Relaxed structures from a DFT study of the step Ge-H* + SiMe3(NMe2) → Ge-SiMe3* + HNMe2 on Ge(100)-(2×1), with one H on each dimer atom

They can include metastable forms, forms that only their symmetry keeps from distorting, and reference structures, such as a clean host or a free molecule. Many lattices were held, and may come from another functional. Learned potentials proposed many of the starting structures, and made any amorphous part.

A slab (3 C, 56 Ge, 32 H and 1 Si atoms), relaxed in r2SCAN+rVV10 with the first 32 atoms held:
92
Lattice="11.3135 0 0 0 11.3135 0 0 0 24" pbc="T T F"
H 3.677 0.849 4.757
H 9.331 0.846 4.75
H 4.808 1.98 4.757
H 10.467 1.982 4.75
H 0.846 3.674 4.75
H 6.505 3.677 4.757
H 1.982 4.811 4.75
H 7.637 4.808 4.757
H 3.674 6.503 4.75
H 9.334 6.505 4.757
H 4.811 7.639 4.75
H 10.465 7.637 4.757
H 0.849 9.334 4.757
H 6.503 9.331 4.75
H 1.98 10.465 4.757
H 7.639 10.467 4.75
Ge 2.828 0 5.687
Ge 8.485 0 5.687
Ge 0 2.828 5.687
Ge 5.657 2.828 5.687
Ge 2.828 5.657 5.687
Ge 8.485 5.657 5.687
Ge 0 8.485 5.687
Ge 5.657 8.485 5.687
Ge 1.414 1.414 7.102
Ge 7.071 1.414 7.102
Ge 4.243 4.243 7.102
Ge 9.899 4.243 7.102
Ge 1.414 7.071 7.102
Ge 7.071 7.071 7.102
Ge 4.243 9.899 7.102
Ge 9.899 9.899 7.102
Ge 11.29 0.023 8.513
Ge 8.506 2.807 8.515
Ge 2.805 2.852 8.512
Ge 0.02 5.635 8.513
Ge 5.635 5.678 8.515
Ge 2.855 8.461 8.511
Ge 8.463 8.507 8.514
Ge 5.681 11.289 8.512
Ge 4.246 1.415 9.838
Ge 9.897 7.07 9.847
Ge 1.415 9.896 9.836
Ge 7.073 4.246 9.85
Ge 9.893 1.412 10.016
Ge 1.412 4.243 10.011
Ge 4.247 7.074 10.016
Ge 7.073 9.9 10.017
Ge 2.828 0.001 11.198
Ge 5.659 2.823 11.21
Ge 8.481 5.666 11.224
Ge 0.005 8.483 11.206
Ge 11.304 2.833 11.472
Ge 2.827 5.659 11.472
Ge 5.665 8.484 11.485
Ge 8.486 11.307 11.489
Ge 1.488 1.335 12.752
Ge 6.984 1.491 12.785
Ge 4.323 4.166 12.758
Ge 9.816 4.328 12.777
Ge 7.171 7.01 12.802
Ge 1.329 7.147 12.77
Ge 9.974 9.79 12.772
Ge 4.158 9.983 12.762
Ge 5.09 0.546 14.029
Ge 3.336 2.316 14.017
Ge 7.95 3.361 14.038
Ge 6.18 5.13 14.029
Ge 10.773 6.198 14.039
Ge 2.3 9.013 14.023
Ge 0.534 10.78 14.012
Ge 9.008 7.978 14.125
H 7.62 10.912 15.427
H 5.413 0.173 15.496
H 2.956 2.691 15.47
H 8.328 2.984 15.493
H 5.77 5.473 15.481
H 11.189 5.787 15.475
H 2.68 8.642 15.479
H 0.203 11.173 15.474
H 9.287 11.137 15.967
C 8.341 10.644 16.205
Si 8.556 8.79 16.336
H 6.141 8.195 16.356
C 7 7.997 17.005
H 10.954 8.791 16.998
H 7.105 6.913 17.096
H 7.973 11.057 17.151
C 10.028 8.389 17.42
H 10.157 7.31 17.541
H 6.77 8.4 17.998
H 9.896 8.829 18.415

A slab (3 C, 56 Ge, 32 H and 1 Si atoms), relaxed in rev-vdW-DF2 with the first 32 atoms held:
92
Lattice="11.3135 0 0 0 11.3135 0 0 0 24" pbc="T T F"
H 3.677 0.849 4.757
H 9.331 0.846 4.75
H 4.808 1.98 4.757
H 10.467 1.982 4.75
H 0.846 3.674 4.75
H 6.505 3.677 4.757
H 1.982 4.811 4.75
H 7.637 4.808 4.757
H 3.674 6.503 4.75
H 9.334 6.505 4.757
H 4.811 7.639 4.75
H 10.465 7.637 4.757
H 0.849 9.334 4.757
H 6.503 9.331 4.75
H 1.98 10.465 4.757
H 7.639 10.467 4.75
Ge 2.828 0 5.687
Ge 8.485 0 5.687
Ge 0 2.828 5.687
Ge 5.657 2.828 5.687
Ge 2.828 5.657 5.687
Ge 8.485 5.657 5.687
Ge 0 8.485 5.687
Ge 5.657 8.485 5.687
Ge 1.414 1.414 7.102
Ge 7.071 1.414 7.102
Ge 4.243 4.243 7.102
Ge 9.899 4.243 7.102
Ge 1.414 7.071 7.102
Ge 7.071 7.071 7.102
Ge 4.243 9.899 7.102
Ge 9.899 9.899 7.102
Ge 11.288 0.024 8.554
Ge 2.808 2.849 8.552
Ge 8.502 2.811 8.555
Ge 0.018 5.638 8.553
Ge 5.636 5.677 8.556
Ge 2.852 8.465 8.552
Ge 8.465 8.506 8.555
Ge 5.681 11.29 8.554
Ge 4.248 1.415 9.924
Ge 7.073 4.248 9.939
Ge 9.897 7.071 9.934
Ge 1.413 9.899 9.922
Ge 9.888 1.412 10.087
Ge 1.413 4.243 10.078
Ge 4.249 7.077 10.086
Ge 7.076 9.901 10.089
Ge 2.829 0.001 11.324
Ge 5.662 2.821 11.34
Ge 0.007 8.482 11.335
Ge 8.481 5.668 11.356
Ge 11.303 2.835 11.572
Ge 2.826 5.661 11.571
Ge 5.671 8.484 11.592
Ge 8.488 11.307 11.6
Ge 1.479 1.343 12.899
Ge 6.99 1.482 12.946
Ge 4.318 4.18 12.906
Ge 9.825 4.322 12.932
Ge 1.337 7.136 12.925
Ge 9.966 9.79 12.931
Ge 4.168 9.975 12.913
Ge 7.173 7.026 12.965
Ge 5.088 0.541 14.223
Ge 3.318 2.337 14.204
Ge 7.96 3.354 14.234
Ge 6.171 5.144 14.222
Ge 10.777 6.194 14.234
Ge 2.316 9 14.215
Ge 0.531 10.787 14.201
Ge 8.999 7.995 14.331
H 7.674 10.992 15.642
H 5.419 0.144 15.706
H 2.919 2.728 15.671
H 8.358 2.963 15.703
H 5.738 5.495 15.69
H 11.212 5.762 15.682
H 2.715 8.614 15.685
H 0.195 11.202 15.679
H 9.341 11.174 16.242
C 8.37 10.694 16.442
H 6.086 8.306 16.545
Si 8.537 8.823 16.557
C 6.938 8.071 17.205
H 7.005 6.975 17.293
H 10.937 8.785 17.262
H 7.978 11.099 17.392
C 9.994 8.374 17.661
H 10.115 7.283 17.759
H 6.714 8.482 18.205
H 9.844 8.794 18.671

A slab (3 C, 56 Ge, 32 H and 1 Si atoms), relaxed in PBEsol with the first 32 atoms held:
92
Lattice="11.3135 0 0 0 11.3135 0 0 0 24" pbc="T T F"
H 3.677 0.849 4.757
H 9.331 0.846 4.75
H 4.808 1.98 4.757
H 10.467 1.982 4.75
H 0.846 3.674 4.75
H 6.505 3.677 4.757
H 1.982 4.811 4.75
H 7.637 4.808 4.757
H 3.674 6.503 4.75
H 9.334 6.505 4.757
H 4.811 7.639 4.75
H 10.465 7.637 4.757
H 0.849 9.334 4.757
H 6.503 9.331 4.75
H 1.98 10.465 4.757
H 7.639 10.467 4.75
Ge 2.828 0 5.687
Ge 8.485 0 5.687
Ge 0 2.828 5.687
Ge 5.657 2.828 5.687
Ge 2.828 5.657 5.687
Ge 8.485 5.657 5.687
Ge 0 8.485 5.687
Ge 5.657 8.485 5.687
Ge 1.414 1.414 7.102
Ge 7.071 1.414 7.102
Ge 4.243 4.243 7.102
Ge 9.899 4.243 7.102
Ge 1.414 7.071 7.102
Ge 7.071 7.071 7.102
Ge 4.243 9.899 7.102
Ge 9.899 9.899 7.102
Ge 11.286 0.027 8.523
Ge 8.504 2.81 8.527
Ge 2.803 2.854 8.522
Ge 0.02 5.635 8.522
Ge 5.631 5.683 8.523
Ge 2.851 8.464 8.524
Ge 8.461 8.51 8.523
Ge 5.681 11.289 8.522
Ge 4.243 1.415 9.857
Ge 7.07 4.253 9.871
Ge 9.896 7.072 9.864
Ge 1.41 9.901 9.862
Ge 9.893 1.415 10.036
Ge 1.412 4.246 10.029
Ge 4.246 7.077 10.036
Ge 7.072 9.9 10.035
Ge 2.826 0.004 11.234
Ge 5.658 2.825 11.239
Ge -0.001 8.484 11.241
Ge 8.48 5.672 11.258
Ge 11.306 2.837 11.499
Ge 2.825 5.662 11.498
Ge 5.668 8.483 11.514
Ge 8.489 11.305 11.513
Ge 1.489 1.341 12.794
Ge 6.989 1.491 12.812
Ge 4.323 4.169 12.794
Ge 9.818 4.332 12.812
Ge 7.176 7.018 12.848
Ge 1.327 7.147 12.808
Ge 9.966 9.789 12.819
Ge 4.16 9.982 12.799
Ge 5.103 0.544 14.065
Ge 3.345 2.315 14.065
Ge 7.95 3.362 14.074
Ge 6.183 5.131 14.069
Ge 10.763 6.207 14.081
Ge 2.295 9.017 14.065
Ge 0.53 10.783 14.055
Ge 9.001 7.988 14.193
H 5.456 0.165 15.541
H 2.965 2.691 15.532
H 8.329 2.98 15.541
H 5.774 5.471 15.538
H 11.19 5.782 15.526
H 2.678 8.645 15.534
H 0.185 11.175 15.53
H 7.544 10.894 15.84
H 9.308 11.061 16.083
H 6.145 8.156 16.502
Si 8.585 8.7 16.458
C 8.396 10.565 16.459
H 7.108 6.792 17.128
C 7.025 7.891 17.112
H 10.994 8.677 17.119
H 10.219 7.118 17.505
C 10.068 8.21 17.496
H 8.218 10.918 17.492
H 6.837 8.236 18.146
H 9.919 8.546 18.539
